Relaxed point defects in Zn3SSe2 (Cmc21)

Each is one defect in a periodic cell, named by the atoms that it adds and removes. Nearby atoms may have rearranged, and its site needn't be the most stable one. Unless it was free, the lattice is the bulk crystal's, which may come from another functional.

Li in place of one Zn atom (LiS24Se48Zn71, charge -1), relaxed in r2SCAN+rVV10:
144
Lattice="0 -13.5643 6.4349 11.7517 6.7822 6.4349 -11.7517 6.7822 6.4349" pbc="T T T"
S 0.001 -4.495 2.416
Se -1.938 -1.138 2.411
Se 1.941 -1.137 2.41
Se -3.932 2.243 2.403
Se 3.935 2.243 2.404
S 0.001 2.287 2.471
Zn -1.863 1.186 3.195
Zn 1.866 1.187 3.195
Zn 0.003 -2.328 3.288
S 0 -9.031 5.605
Se -1.946 -5.627 5.631
Se 1.944 -5.627 5.631
S 0 -2.278 5.632
Se -3.946 -2.244 5.629
Se 3.944 -2.245 5.63
S -5.877 1.104 5.632
Se -1.944 1.14 5.648
Se 1.942 1.14 5.648
S 5.876 1.103 5.632
Se -7.81 4.525 5.629
Se -3.935 4.532 5.626
Se 3.933 4.531 5.626
Se 7.807 4.525 5.628
S 0 4.504 5.654
Zn -1.86 -7.961 6.385
Zn 1.858 -7.96 6.386
Zn -3.987 -4.557 6.403
Zn 3.985 -4.558 6.403
Zn -1.895 -1.171 6.406
Zn 1.894 -1.17 6.407
Zn -7.767 2.222 6.402
Zn -3.986 2.221 6.406
Zn 3.984 2.22 6.406
Zn 7.765 2.221 6.401
Zn -1.894 5.613 6.407
Zn 1.892 5.615 6.407
Zn -9.853 5.654 6.385
Zn 9.851 5.65 6.386
Zn -0.002 -4.439 6.508
Zn -5.879 -1.047 6.518
Zn 5.876 -1.048 6.518
Zn -0.001 2.341 6.515
Zn -5.878 5.731 6.507
Zn 5.874 5.73 6.507
Li -0.004 -11.185 6.551
Se -1.93 -7.927 8.843
Se 1.932 -7.926 8.844
Se -7.811 -4.53 8.842
Se -3.936 -4.532 8.847
S 0 -4.497 8.847
Se 3.937 -4.532 8.846
Se 7.814 -4.53 8.842
Se -9.809 -1.139 8.839
Se 9.81 -1.138 8.838
Se -7.811 2.249 8.846
Se 7.813 2.249 8.846
S -5.878 5.68 8.846
S 5.879 5.68 8.846
Se -3.938 9.028 8.846
Se 3.94 9.029 8.846
S -5.874 -7.886 8.851
S 5.875 -7.886 8.85
S -5.874 -1.101 8.851
Se -1.937 -1.147 8.851
Se 1.94 -1.146 8.852
S 5.876 -1.102 8.852
Se -3.94 2.251 8.851
S 0.001 2.288 8.856
Se 3.943 2.251 8.851
Se -1.94 5.643 8.852
Se 1.943 5.643 8.852
S 0.001 9.07 8.85
Zn -3.975 -9.009 9.609
Zn 3.977 -9.009 9.609
Zn -1.889 -5.624 9.617
Zn 1.891 -5.623 9.617
Zn -7.767 -2.219 9.632
Zn -3.988 -2.222 9.625
Zn 3.99 -2.222 9.627
Zn 7.769 -2.219 9.633
Zn -9.861 1.17 9.626
Zn -1.89 1.171 9.624
Zn 1.892 1.171 9.623
Zn 9.864 1.169 9.626
Zn -7.774 4.568 9.618
Zn -3.991 4.567 9.623
Zn 3.994 4.567 9.624
Zn 7.777 4.568 9.617
Zn -1.89 7.959 9.626
Zn 1.893 7.959 9.625
Zn 0.001 -9.153 9.745
Zn -5.878 -5.727 9.731
Zn 5.882 -5.727 9.73
Zn 0.002 -2.344 9.733
Zn -5.878 1.055 9.736
Zn 5.881 1.054 9.736
Zn 0.002 4.447 9.733
Zn -5.888 7.841 9.727
Zn 5.891 7.842 9.727
S -5.863 -5.678 12.064
S 5.86 -5.679 12.063
Se -9.824 -5.635 12.063
Se -1.936 -5.636 12.065
Se 1.933 -5.635 12.064
Se 9.82 -5.637 12.063
Se -7.819 -2.252 12.07
S 0 -2.284 12.065
Se 7.817 -2.253 12.07
Se -3.941 -2.245 12.066
Se 3.939 -2.245 12.068
S -5.874 1.106 12.07
Se -1.935 1.145 12.063
Se 1.934 1.145 12.062
S 5.874 1.105 12.069
Se -3.94 4.536 12.062
S 0 4.495 12.066
Se 3.939 4.535 12.062
Se -1.934 7.926 12.067
Se 1.933 7.926 12.066
S 0 11.286 12.072
Zn -7.797 -4.598 12.811
Zn -3.984 -4.561 12.838
Zn 3.982 -4.561 12.838
Zn 7.793 -4.599 12.811
Zn -1.893 -1.17 12.843
Zn 1.892 -1.169 12.844
Zn -3.984 2.222 12.843
Zn 3.982 2.221 12.842
Zn -1.892 5.613 12.84
Zn 1.891 5.614 12.841
Zn -5.891 -1.056 12.949
Zn 5.889 -1.056 12.949
Zn -0.002 -4.439 12.952
Zn -0.001 2.341 12.969
Zn 0 9.139 12.952
Se -1.937 -1.144 15.277
Se 1.939 -1.142 15.279
S 0 2.287 15.287
Zn -3.983 -2.218 16.058
Zn 3.986 -2.218 16.059
Zn -1.893 1.17 16.098
Zn 1.896 1.173 16.098
Zn 0.002 -2.332 16.175
Zn 0 4.45 16.188
